Relaxed structures from a DFT study of N2 adsorbed on α-cristobalite SiO2(101) with 4.9 Si-CH3 per nm²

They can include metastable forms and reference structures, such as a clean host or a free molecule. Learned potentials proposed many of the starting structures, and made any amorphous part.

A slab (C8H32N2O56Si32), relaxed in r2SCAN+rVV10 with the first 40 atoms held:
130
Lattice="12.8567 0 0 -2.0524 12.6918 0 0 0 26" pbc="T T F"
H 7.08 2.814 5
H 3.353 5.987 5
H -0.375 9.16 5
H 8.755 12.333 5
H 1.73 0.184 5.474
H 10.859 3.357 5.474
H 7.132 6.53 5.474
H 3.405 9.703 5.474
O 5.86 1.102 6.332
O 2.133 4.275 6.332
O 11.262 7.448 6.332
O 7.535 10.621 6.332
Si 6.589 2.542 6.355
Si 2.862 5.715 6.355
Si -0.866 8.888 6.355
Si 8.264 12.061 6.355
Si 2.254 0.294 6.843
O 9.267 0.518 6.773
Si 11.383 3.467 6.843
O 5.539 3.691 6.773
Si 7.656 6.64 6.843
O 1.812 6.864 6.773
Si 3.929 9.813 6.843
O 10.941 10.037 6.773
O 0 2.816 6.898
O 9.129 5.989 6.898
O 5.402 9.162 6.898
O 1.675 12.335 6.898
Si 5.232 0.017 7.345
O 2.383 1.84 7.29
Si 1.505 3.19 7.345
O 11.512 5.013 7.29
Si 10.634 6.363 7.345
O 7.785 8.186 7.29
Si 6.907 9.536 7.345
O 4.058 11.358 7.29
O 7.806 2.577 7.414
O 4.078 5.75 7.414
O 0.351 8.923 7.414
O 9.48 12.096 7.414
Si 9.104 1.72 7.843
Si 5.375 4.893 7.84
Si 1.648 8.066 7.841
Si 10.777 11.239 7.84
O 10.408 2.673 7.865
O 6.68 5.846 7.865
O 2.953 9.018 7.865
O -0.774 12.191 7.865
O 5.274 0.633 8.841
O 1.552 3.81 8.84
O 10.673 6.979 8.842
O 6.952 10.151 8.841
O 8.899 1.125 9.328
O 5.163 4.292 9.32
O 1.436 7.468 9.322
O 10.563 10.638 9.319
Si 4.741 0.363 10.339
O 0.258 2.108 10.344
Si 1.014 3.534 10.335
Si 10.143 6.707 10.341
Si 6.418 9.883 10.339
O 9.391 5.28 10.365
O 5.662 8.458 10.368
O 1.938 11.627 10.367
O 11.005 0.596 10.845
Si 9.542 1.276 10.801
O 3.708 1.527 10.764
O 7.276 3.762 10.823
Si 5.814 4.446 10.788
O -0.019 4.697 10.766
O 3.551 6.936 10.82
Si 2.087 7.617 10.79
O 9.111 7.872 10.773
O -0.177 10.107 10.815
Si -1.639 10.79 10.786
O 5.386 11.051 10.758
O 9.691 2.826 11.242
O 5.97 5.998 11.218
O 2.24 9.169 11.226
O -1.482 12.343 11.213
Si 12.505 0.984 11.341
Si 5.039 7.325 11.346
Si 1.31 10.497 11.346
O 5.955 0.399 11.41
O 2.221 3.558 11.416
Si 8.762 4.157 11.353
O 11.358 6.739 11.411
O 7.63 9.916 11.413
O 8.569 0.522 11.847
O 4.839 3.701 11.837
O 1.118 6.866 11.839
O 10.248 10.046 11.838
Si 5.218 12.241 11.85
Si 3.546 2.722 11.853
Si -0.181 5.894 11.853
Si 8.949 9.073 11.857
C 12.471 1.571 13.09
C 8.673 4.744 13.099
C 4.959 7.884 13.103
C 1.218 11.066 13.099
H 11.631 2.253 13.235
H 7.855 5.461 13.199
H 4.122 8.574 13.231
H 0.382 11.758 13.216
H 0.525 2.103 13.366
H 9.589 5.235 13.427
H 5.866 8.397 13.425
H 2.123 11.578 13.427
C 3.391 2.085 13.574
C -0.354 5.261 13.573
C 8.78 8.45 13.581
H 4.225 10.845 13.619
C 5.022 11.585 13.56
H 2.603 1.34 13.676
H 11.697 4.534 13.669
H 7.975 7.723 13.686
H 12.346 0.73 13.775
H 8.472 3.908 13.772
H 4.794 7.031 13.764
H 1.045 10.217 13.765
H 4.333 1.62 13.874
H 0.575 4.776 13.882
H 9.71 7.967 13.89
H 5.949 11.107 13.885
H 3.185 2.901 14.271
H -0.55 6.082 14.266
H 8.588 9.277 14.268
H 4.793 12.389 14.263
N 9.342 1.368 15.002
N 9.808 0.385 15.103

A slab (C8H32N2O56Si32), relaxed in r2SCAN+rVV10 with the first 40 atoms held:
130
Lattice="12.8567 0 0 -2.0524 12.6918 0 0 0 26" pbc="T T F"
H 7.08 2.814 5
H 3.353 5.987 5
H -0.375 9.16 5
H 8.755 12.333 5
H 1.73 0.184 5.474
H 10.859 3.357 5.474
H 7.132 6.53 5.474
H 3.405 9.703 5.474
O 5.86 1.102 6.332
O 2.133 4.275 6.332
O 11.262 7.448 6.332
O 7.535 10.621 6.332
Si 6.589 2.542 6.355
Si 2.862 5.715 6.355
Si -0.866 8.888 6.355
Si 8.264 12.061 6.355
Si 2.254 0.294 6.843
O 9.267 0.518 6.773
Si 11.383 3.467 6.843
O 5.539 3.691 6.773
Si 7.656 6.64 6.843
O 1.812 6.864 6.773
Si 3.929 9.813 6.843
O 10.941 10.037 6.773
O 0 2.816 6.898
O 9.129 5.989 6.898
O 5.402 9.162 6.898
O 1.675 12.335 6.898
Si 5.232 0.017 7.345
O 2.383 1.84 7.29
Si 1.505 3.19 7.345
O 11.512 5.013 7.29
Si 10.634 6.363 7.345
O 7.785 8.186 7.29
Si 6.907 9.536 7.345
O 4.058 11.358 7.29
O 7.806 2.577 7.414
O 4.078 5.75 7.414
O 0.351 8.923 7.414
O 9.48 12.096 7.414
Si 9.103 1.72 7.84
Si 5.376 4.893 7.843
Si 1.648 8.066 7.84
Si 10.777 11.239 7.841
O 10.408 2.672 7.865
O 6.681 5.846 7.865
O 2.953 9.018 7.865
O -0.774 12.191 7.865
O 5.278 0.631 8.841
O 1.546 3.806 8.841
O 10.68 6.983 8.84
O 6.946 10.152 8.842
O 8.888 1.119 9.319
O 5.17 4.298 9.327
O 1.437 7.465 9.32
O 10.565 10.641 9.322
Si 4.743 0.364 10.339
Si 1.013 3.536 10.339
O 9.385 5.282 10.345
Si 10.142 6.707 10.335
Si 6.415 9.881 10.341
O 0.262 2.109 10.367
O 5.662 8.454 10.365
O 1.933 11.632 10.369
O 11.004 0.589 10.817
Si 9.542 1.272 10.786
O 3.711 1.534 10.754
O 7.277 3.768 10.845
Si 5.813 4.449 10.801
O -0.021 4.701 10.764
O 3.548 6.935 10.825
Si 2.086 7.619 10.788
O 9.109 7.871 10.764
O -0.178 10.11 10.821
Si -1.641 10.791 10.791
O 5.384 11.046 10.771
O 9.699 2.826 11.213
O 5.963 5.999 11.24
O 2.242 9.171 11.217
O -1.488 12.343 11.227
Si 12.491 0.979 11.347
Si 8.775 4.157 11.341
Si 1.311 10.498 11.347
O 5.954 0.397 11.414
O 2.227 3.573 11.41
O 11.349 6.732 11.415
Si 5.035 7.331 11.353
O 7.629 9.913 11.412
O 8.572 0.528 11.838
Si 3.542 2.723 11.848
O 4.841 3.695 11.847
O 1.111 6.875 11.837
O 10.246 10.04 11.839
Si -0.183 5.896 11.853
Si 8.947 9.068 11.852
Si 5.221 12.246 11.856
C 12.4 1.55 13.1
C 8.74 4.742 13.091
C 4.949 7.916 13.1
C 1.231 11.055 13.104
H 11.564 2.242 13.215
H 7.897 5.42 13.237
H 4.121 8.62 13.207
H 0.395 11.745 13.233
H 0.449 2.062 13.426
H 9.649 5.279 13.367
H 5.86 8.424 13.42
H 2.139 11.565 13.428
H 2.545 1.323 13.61
C 3.345 2.061 13.555
C -0.34 5.259 13.573
C 8.774 8.433 13.572
C 5.052 11.621 13.579
H 11.726 4.517 13.675
H 7.968 7.706 13.667
H 4.252 10.888 13.681
H 12.227 0.701 13.766
H 8.619 3.9 13.775
H 4.768 7.078 13.775
H 1.064 10.2 13.763
H 4.269 1.577 13.878
H 0.6 4.791 13.874
H 9.703 7.946 13.879
H 5.984 11.145 13.89
H 3.119 2.861 14.263
H -0.544 6.076 14.27
H 8.58 9.253 14.267
H 4.851 12.446 14.267
N 5.613 4.51 15.002
N 6.079 3.527 15.107

A slab (C8H32N2O56Si32), relaxed in r2SCAN+rVV10 with the first 40 atoms held:
130
Lattice="12.8567 0 0 -2.0524 12.6918 0 0 0 26" pbc="T T F"
H 7.08 2.814 5
H 3.353 5.987 5
H -0.375 9.16 5
H 8.755 12.333 5
H 1.73 0.184 5.474
H 10.859 3.357 5.474
H 7.132 6.53 5.474
H 3.405 9.703 5.474
O 5.86 1.102 6.332
O 2.133 4.275 6.332
O 11.262 7.448 6.332
O 7.535 10.621 6.332
Si 6.589 2.542 6.355
Si 2.862 5.715 6.355
Si -0.866 8.888 6.355
Si 8.264 12.061 6.355
Si 2.254 0.294 6.843
O 9.267 0.518 6.773
Si 11.383 3.467 6.843
O 5.539 3.691 6.773
Si 7.656 6.64 6.843
O 1.812 6.864 6.773
Si 3.929 9.813 6.843
O 10.941 10.037 6.773
O 0 2.816 6.898
O 9.129 5.989 6.898
O 5.402 9.162 6.898
O 1.675 12.335 6.898
Si 5.232 0.017 7.345
O 2.383 1.84 7.29
Si 1.505 3.19 7.345
O 11.512 5.013 7.29
Si 10.634 6.363 7.345
O 7.785 8.186 7.29
Si 6.907 9.536 7.345
O 4.058 11.358 7.29
O 7.806 2.577 7.414
O 4.078 5.75 7.414
O 0.351 8.923 7.414
O 9.48 12.096 7.414
Si 9.103 1.72 7.841
Si 5.375 4.893 7.84
Si 1.649 8.066 7.843
Si 10.778 11.239 7.84
O 10.408 2.672 7.865
O 6.681 5.845 7.865
O 2.954 9.019 7.865
O -0.774 12.191 7.865
O 5.272 0.632 8.842
O 1.55 3.804 8.841
O 10.675 6.979 8.841
O 6.953 10.157 8.84
O 8.89 1.122 9.322
O 5.161 4.292 9.319
O 1.444 7.471 9.328
O 10.566 10.637 9.319
Si 4.741 0.361 10.341
Si 1.016 3.535 10.339
Si 10.143 6.707 10.339
O 5.66 8.452 10.341
Si 6.415 9.879 10.335
O 0.261 2.11 10.368
O 9.394 5.278 10.365
O 1.937 11.625 10.366
O 11.005 0.59 10.82
Si 9.541 1.27 10.791
O 3.709 1.525 10.772
O 7.277 3.761 10.814
Si 5.815 4.444 10.786
O -0.017 4.702 10.756
O 3.551 6.941 10.845
Si 2.087 7.62 10.801
O 9.108 7.869 10.766
O -0.179 10.107 10.823
Si -1.641 10.79 10.788
O 5.381 11.04 10.767
O 9.693 2.821 11.229
O 5.972 5.997 11.214
O 2.236 9.17 11.243
O -1.485 12.342 11.219
Si 12.494 0.978 11.347
Si 8.764 4.151 11.346
Si 5.05 7.33 11.34
O 5.957 0.393 11.411
O 2.228 3.569 11.414
O 11.357 6.744 11.409
O 7.622 9.903 11.415
Si 1.308 10.502 11.354
O 8.573 0.517 11.839
O 4.846 3.699 11.838
Si -0.186 5.893 11.848
O 1.115 6.864 11.846
O 10.242 10.044 11.836
Si 3.547 2.726 11.856
Si 8.947 9.066 11.853
Si 5.221 12.239 11.853
C 12.412 1.536 13.103
C 8.671 4.724 13.098
C 5.018 7.921 13.088
C 1.217 11.088 13.1
H 11.579 2.229 13.231
H 7.836 5.419 13.21
H 4.174 8.598 13.233
H 0.397 11.801 13.202
H 0.465 2.044 13.429
H 9.576 5.236 13.425
H 5.926 8.461 13.359
H 2.132 11.584 13.427
C 3.379 2.101 13.58
H 11.672 4.497 13.611
C -0.384 5.234 13.556
C 8.791 8.433 13.575
C 5.047 11.607 13.574
H 2.577 1.371 13.684
H 7.999 7.691 13.68
H 4.24 10.881 13.671
H 12.242 0.682 13.763
H 8.494 3.878 13.765
H 4.9 7.082 13.776
H 1.022 10.251 13.773
H 4.311 1.621 13.888
H 0.539 4.749 13.88
H 9.731 7.964 13.876
H 5.975 11.122 13.884
H 3.184 2.926 14.268
H -0.61 6.035 14.263
H 8.589 9.251 14.27
H 4.852 12.43 14.266
N 1.887 7.695 14.973
N 2.351 6.712 15.081

A slab (C8H32N2O56Si32), relaxed in r2SCAN+rVV10 with the first 40 atoms held:
130
Lattice="12.8567 0 0 -2.0524 12.6918 0 0 0 26" pbc="T T F"
H 7.08 2.814 5
H 3.353 5.987 5
H -0.375 9.16 5
H 8.755 12.333 5
H 1.73 0.184 5.474
H 10.859 3.357 5.474
H 7.132 6.53 5.474
H 3.405 9.703 5.474
O 5.86 1.102 6.332
O 2.133 4.275 6.332
O 11.262 7.448 6.332
O 7.535 10.621 6.332
Si 6.589 2.542 6.355
Si 2.862 5.715 6.355
Si -0.866 8.888 6.355
Si 8.264 12.061 6.355
Si 2.254 0.294 6.843
O 9.267 0.518 6.773
Si 11.383 3.467 6.843
O 5.539 3.691 6.773
Si 7.656 6.64 6.843
O 1.812 6.864 6.773
Si 3.929 9.813 6.843
O 10.941 10.037 6.773
O 0 2.816 6.898
O 9.129 5.989 6.898
O 5.402 9.162 6.898
O 1.675 12.335 6.898
Si 5.232 0.017 7.345
O 2.383 1.84 7.29
Si 1.505 3.19 7.345
O 11.512 5.013 7.29
Si 10.634 6.363 7.345
O 7.785 8.186 7.29
Si 6.907 9.536 7.345
O 4.058 11.358 7.29
O 7.806 2.577 7.414
O 4.078 5.75 7.414
O 0.351 8.923 7.414
O 9.48 12.096 7.414
Si 9.104 1.72 7.843
Si 5.375 4.893 7.84
Si 1.648 8.066 7.841
Si 10.777 11.239 7.84
O 10.408 2.673 7.865
O 6.68 5.846 7.865
O 2.954 9.018 7.865
O -0.774 12.191 7.865
O 5.274 0.633 8.841
O 1.551 3.809 8.84
O 10.673 6.979 8.842
O 6.953 10.15 8.842
O 8.899 1.126 9.328
O 5.163 4.292 9.319
O 1.436 7.468 9.322
O 10.564 10.638 9.319
Si 4.741 0.361 10.339
O 0.258 2.107 10.344
Si 1.014 3.533 10.336
Si 10.143 6.706 10.342
Si 6.419 9.881 10.34
O 9.394 5.277 10.363
O 5.663 8.457 10.369
O 1.94 11.625 10.366
O 11.005 0.595 10.845
Si 9.541 1.275 10.802
O 3.707 1.524 10.766
O 7.276 3.762 10.821
Si 5.814 4.444 10.788
O -0.02 4.695 10.767
O 3.55 6.936 10.819
Si 2.087 7.617 10.79
O 9.111 7.869 10.775
O -0.176 10.107 10.816
Si -1.639 10.79 10.786
O 5.386 11.049 10.757
O 9.69 2.824 11.245
O 5.969 5.996 11.218
O 2.24 9.168 11.228
O -1.482 12.343 11.215
Si 12.504 0.983 11.342
Si 5.039 7.324 11.347
Si 1.311 10.497 11.346
O 5.955 0.397 11.41
O 2.221 3.557 11.416
Si 8.762 4.157 11.352
O 11.359 6.738 11.412
O 7.631 9.914 11.414
O 8.569 0.519 11.847
O 4.84 3.699 11.836
O 1.119 6.865 11.839
O 10.249 10.044 11.838
Si 5.217 12.239 11.849
Si 3.546 2.721 11.854
Si -0.181 5.893 11.853
Si 8.95 9.072 11.858
C 12.468 1.57 13.091
C 8.666 4.75 13.095
C 4.957 7.882 13.104
C 1.221 11.068 13.099
H 11.626 2.249 13.235
H 7.879 5.502 13.176
H 4.117 8.567 13.233
H 0.386 11.762 13.214
H 0.521 2.105 13.367
H 9.597 5.203 13.44
H 5.862 8.399 13.426
H 2.127 11.579 13.425
C 3.39 2.086 13.575
C -0.351 5.26 13.574
C 8.784 8.454 13.584
H 4.228 10.838 13.615
C 5.023 11.581 13.558
H 2.598 1.345 13.678
H 11.704 4.528 13.671
H 7.968 7.74 13.699
H 12.344 0.729 13.775
H 8.416 3.926 13.766
H 4.797 7.027 13.764
H 1.045 10.22 13.765
H 4.329 1.616 13.875
H 0.581 4.78 13.882
H 9.709 7.958 13.887
H 5.95 11.104 13.883
H 3.188 2.903 14.271
H -0.55 6.08 14.267
H 8.61 9.286 14.27
H 4.791 12.382 14.263
N 9.323 1.394 14.983
N 9.787 0.413 15.107
